Relaxed surfaces of KBaYWO6 (F-43m)

Miller indices refer to the conventional cell with roughly a = 8.4 Å. A slab's termination, or an adsorbate's site, needn't be the most stable one. Unless it was free, the lattice is the bulk crystal's, which may come from another functional.

A (100) slab (3 Ba, 3 K, 18 O, 3 W and 3 Y atoms), relaxed in r2SCAN with the first 10 atoms held:
30
Lattice="5.8959 0 0 0 5.8959 0 0 0 26.3814" pbc="T T F"
O 2.948 2.948 12.069
K 2.948 0 12.228
Ba 0 2.948 12.228
O 0 0 12.387
W 0 0 14.312
O 1.362 1.362 14.312
O 4.534 1.362 14.312
Y 2.948 2.948 14.312
O 1.362 4.534 14.312
O 4.534 4.534 14.312
O 0 0 7.904
K 0 2.948 8.038
Ba 2.948 0 8.139
O 2.948 2.948 8.207
Y 0 0 9.976
W 2.948 2.948 10.055
O 1.594 1.583 10.16
O 4.301 1.583 10.16
O 1.594 4.312 10.16
O 4.301 4.312 10.16
O 0 0 16.381
Ba 2.948 0 16.357
K 0 2.948 16.409
O 2.948 2.948 16.541
W 2.948 2.948 18.337
Y 0 0 18.515
O 1.634 1.61 18.591
O 4.262 1.61 18.591
O 1.634 4.286 18.591
O 4.262 4.286 18.591

A (100) slab (6 Ba, 6 K, 36 O, 6 W and 6 Y atoms), relaxed in r2SCAN:
60
Lattice="8.338 0 0 0 8.338 0 0 0 28.307" pbc="T T F"
O 0.275 0.057 8.111
O 3.894 4.112 8.111
K 2.085 6.254 8.135
Ba 2.085 2.085 8.298
O 2.105 0.014 9.922
O 2.064 4.155 9.922
W 4.184 4.185 9.896
W 8.323 8.322 9.896
O 6.478 0.046 10.023
O 0.076 1.976 9.974
O 4.093 2.193 9.974
O 6.029 4.123 10.023
O 4.067 6.091 9.995
O 0.102 6.416 9.995
Y 8.242 4.196 10.122
Y 4.265 8.311 10.122
O 0.156 0.02 11.89
O 4.013 4.149 11.89
K 2.085 2.085 12.049
Ba 2.085 6.254 12.013
Ba 6.254 2.085 12.073
K 6.254 6.254 12.094
O 8.25 4.188 12.225
O 4.257 8.319 12.225
O 4.207 1.914 14.14
O 8.3 2.255 14.14
Y 0.048 0 14.154
O 2.308 0 14.154
W 4.204 0 14.154
O 6.137 0 14.154
O 1.861 4.169 14.154
Y 4.121 4.169 14.154
O 6.37 4.169 14.154
W 8.303 4.169 14.154
O 8.3 6.083 14.167
O 4.207 6.424 14.167
O 4.257 0.019 16.082
O 8.25 4.15 16.082
K 6.254 2.085 16.213
Ba 6.254 6.254 16.234
Ba 2.085 2.085 16.294
K 2.085 6.254 16.258
O 4.013 4.189 16.417
O 0.156 8.318 16.417
Y 4.265 0.027 18.185
Y 8.242 4.142 18.185
O 0.102 1.922 18.312
O 4.067 2.247 18.312
O 6.029 4.215 18.284
O 4.093 6.145 18.333
O 0.076 6.362 18.333
O 6.478 8.292 18.284
W 8.323 0.016 18.411
O 2.064 4.183 18.385
W 4.184 4.153 18.411
O 2.105 8.324 18.385
Ba 2.085 6.254 20.009
K 2.085 2.085 20.172
O 3.894 4.226 20.196
O 0.275 8.281 20.196

A (110) slab (4 Ba, 4 K, 24 O, 4 W and 4 Y atoms), relaxed in r2SCAN:
40
Lattice="5.8959 0 0 0 8.338 0 0 0 27.367" pbc="T T F"
O 1.539 8.312 8.027
O 4.356 8.312 8.027
W 2.948 0.052 9.112
O 2.948 6.34 9.226
K 0 1.869 9.259
O 2.948 1.983 9.297
Ba 0 6.6 9.297
Y 2.948 4.203 9.44
O 1.319 4.154 10.719
O 4.576 4.154 10.719
O 1.589 8.32 10.717
O 4.307 8.32 10.717
Ba 2.948 1.966 12.134
O 0 2.249 12.187
W 0 4.166 12.207
O 0 6.071 12.183
K 2.948 6.324 12.162
Y 0 8.332 12.215
O 1.389 4.163 13.466
O 4.506 4.163 13.466
O 1.559 8.332 13.901
O 4.337 8.332 13.901
O 2.948 1.902 15.184
K 0 2.155 15.205
Y 2.948 4.163 15.152
Ba 0 6.135 15.233
O 2.948 6.418 15.18
W 2.948 8.335 15.16
O 1.359 4.151 16.65
O 4.537 4.151 16.65
O 1.629 8.323 16.648
O 4.267 8.323 16.648
Y 0 0.034 17.927
O 0 2.171 18.141
Ba 2.948 2.431 18.07
K 2.948 6.038 18.108
O 0 6.152 18.07
W 0 4.221 18.255
O 1.408 4.143 19.34
O 4.487 4.143 19.34

A (210) slab (6 Ba, 6 K, 36 O, 6 W and 6 Y atoms), relaxed in r2SCAN with the first 29 atoms held:
60
Lattice="8.338 0 0 -4.169 9.3222 0 0 0 27.7056" pbc="T T F"
Y 0 1.864 11.487
O 2.243 1.864 11.487
W 4.169 1.864 11.487
O 6.095 1.864 11.487
O 0 6.454 11.629
O 4.169 3.587 12.348
K -2.085 8.39 12.419
Ba 2.085 8.39 12.419
O 0 3.871 12.49
O 4.169 1.003 13.209
O -1.926 5.593 13.351
W 0 5.593 13.351
O 1.926 5.593 13.351
Y 4.169 5.593 13.351
O 0 0.861 13.493
O 0 7.316 14.212
Ba 2.085 2.797 14.283
K 6.254 2.797 14.283
O 4.169 7.6 14.354
O 0 4.732 15.073
W 0 0 15.216
O 1.926 0 15.216
Y 4.169 0 15.216
O 6.412 0 15.216
O 4.169 4.59 15.358
O 0 1.722 16.077
Ba -2.085 6.526 16.148
K 2.085 6.526 16.148
O 4.169 2.007 16.219
O 4.209 8.523 8.072
K 6.407 0.976 8.842
Ba 1.782 1.038 8.866
O 4.214 5.764 8.856
O 0.068 2.712 9.501
W 4.117 7.434 9.513
O -2.14 7.428 9.57
O 2.177 7.478 9.636
O 4.177 2.566 9.772
Y -0.033 7.499 9.805
K 2.2 4.581 10.411
Ba 6.001 4.591 10.394
O 4.213 9.138 10.641
O 4.179 0.057 10.656
O 4.187 6.578 11.392
Y -0.005 3.806 16.958
O 4.163 8.525 17.043
O 2.22 3.668 17.056
W 4.13 3.712 17.143
O 6.156 3.715 17.058
O 0.002 8.598 17.403
K 2.201 0.984 17.927
Ba 6.095 1.019 17.856
O 4.182 5.512 17.86
O 0.05 5.671 18.241
O 4.261 2.787 18.69
Y 4.133 7.318 18.794
O -1.947 7.552 18.754
W -0.005 7.369 18.899
O 1.941 7.728 18.88
O -0.059 7.601 20.609

A (311) slab (5 Ba, 5 K, 30 O, 5 W and 5 Y atoms), relaxed in r2SCAN with the first 16 atoms held:
50
Lattice="5.8959 0 0 -2.9479 9.7772 0 0 0 28.37" pbc="T T F"
Y 2.948 0.889 12.252
O 2.948 7.178 12.736
O 1.362 2.324 12.928
O 4.534 2.324 12.928
Ba 0 7.111 12.88
W 0 3.555 13.509
K 0 0 14.137
O -1.362 4.787 14.089
O 1.362 4.787 14.089
O 0 9.709 14.281
Y 2.948 6.222 14.766
O 0 2.734 15.25
Ba 2.948 2.667 15.394
O -1.362 7.657 15.442
O 1.362 7.657 15.442
W 0 8.888 16.023
O 2.942 1.929 7.193
W 2.952 2.908 8.614
O 1.47 3.897 8.764
O 4.452 3.872 8.761
K -0.001 8.896 9.108
O 2.945 8.948 9.36
Y 0 5.356 9.816
O 2.946 1.781 10.037
O -1.545 6.767 10.371
O 1.539 6.772 10.376
Ba 0 1.584 10.569
W 2.948 7.984 10.919
O -1.568 9.256 11.549
O -0.001 4.314 11.614
O 1.571 9.259 11.552
K 2.947 4.565 11.838
O 4.303 0.35 16.483
O 1.597 0.355 16.593
O 2.924 5.21 16.713
K -0.01 5.324 16.653
Y -0.067 1.739 17.317
O 0.065 8.053 17.749
O 4.144 3.114 17.756
O 1.386 3.354 17.979
Ba 3.064 8.208 18.247
W 2.903 4.379 18.564
O -1.34 5.359 19.069
O 1.898 5.858 19.195
K 2.78 0.815 19.305
O -0.224 0.997 19.27
Y -0.056 6.922 19.65
O 2.933 3.453 20.15
Ba -0.188 3.164 20.281
O -1.272 8.348 20.284
